Relaxed crystal structures

PdSCl2 (P-1), relaxed in r2SCAN+rVV10:
{"group": "P-1", "cell": {"a": 3.979, "b": 6.421, "c": 7.63, "alpha": 69.76, "beta": 79.67, "gamma": 78.66}, "sites": [["Pd", "2i", 0.2542, 0.2553, -0.0001], ["S", "2i", 0.1274, 0.4837, 0.1797], ["Cl", "2i", 0.1556, 0.693, 0.5803], ["Cl", "2i", 0.3871, 0.0348, 0.7935]]}

MgTiS2Cl2 (P-3m1), relaxed in r2SCAN+rVV10:
{"group": "P-3m1", "cell": {"a": 3.494, "c": 11.763}, "sites": [["Ti", "1a", 0, 0, 0], ["Mg", "1b", 0, 0, 0.5], ["S", "2d", "1/3", "2/3", 0.1166], ["Cl", "2d", "1/3", "2/3", 0.6202]]}

NbSCl (P21/m), relaxed in r2SCAN+rVV10:
{"group": "P2_1/m", "cell": {"a": 6.015, "b": 3.399, "c": 6.054, "beta": 89.53}, "sites": [["Nb", "2e", 0.8102, 0.25, -0.0122], ["S", "2e", 0.0892, 0.25, 0.2772], ["Cl", "2e", 0.5827, 0.75, 0.2223]]}

Ti5Se3S3Cl8 (P3), relaxed in r2SCAN+rVV10:
{"group": "P3", "cell": {"a": 6.092, "c": 15.243}, "sites": [["Ti", "1a", 0, 0, 0.0008], ["Ti", "1b", "1/3", "2/3", 0.0006], ["Ti", "1c", "2/3", "1/3", 0], ["S", "3d", 0.3337, 0.0005, 0.0866], ["Se", "3d", 0.6667, -0.0007, 0.8971], ["Ti", "1b", "1/3", "2/3", 0.3394], ["Cl", "1b", "1/3", "2/3", 0.482], ["Cl", "3d", 0.3324, 0.3322, 0.2902], ["Ti", "1c", "2/3", "1/3", 0.6373], ["Cl", "1c", "2/3", "1/3", 0.4948], ["Cl", "3d", 0.6675, 0.6676, 0.6869]]}

Ti5Se4S2Cl8 (P3), relaxed in r2SCAN+rVV10:
{"group": "P3", "cell": {"a": 6.12, "c": 15.302}, "sites": [["Ti", "3d", 0.338, 0.0005, 0], ["Se", "1a", 0, 0, 0.0973], ["S", "1b", "1/3", "2/3", 0.0862], ["S", "1c", "2/3", "1/3", 0.0863], ["Se", "3d", 0.6693, -0.0006, 0.8982], ["Ti", "1b", "1/3", "2/3", 0.3401], ["Cl", "1b", "1/3", "2/3", 0.4821], ["Cl", "3d", 0.3354, 0.3331, 0.2931], ["Ti", "1c", "2/3", "1/3", 0.6377], ["Cl", "1c", "2/3", "1/3", 0.4958], ["Cl", "3d", 0.6673, 0.6664, 0.6867]]}

Ti5Se4S2Cl8 (P-1), relaxed in r2SCAN+rVV10:
{"group": "P-1", "cell": {"a": 6.123, "b": 6.112, "c": 15.325, "alpha": 89.09, "beta": 90.26, "gamma": 119.93}, "sites": [["Ti", "1a", 0, 0, 0], ["Ti", "2i", 0.3379, 0.6758, 0.0005], ["S", "2i", 0.3294, -0.0032, 0.0882], ["Se", "2i", 0.0013, 0.3317, 0.0995], ["Se", "2i", 0.6661, 0.6588, 0.0996], ["Ti", "2i", 0.3306, 0.6668, 0.3521], ["Cl", "2i", 0.3327, 0.6682, 0.4939], ["Cl", "2i", 0.3287, 0.3323, 0.3057], ["Cl", "2i", 0.6623, -0.001, 0.3011], ["Cl", "2i", 0.9987, 0.6685, 0.3028]]}
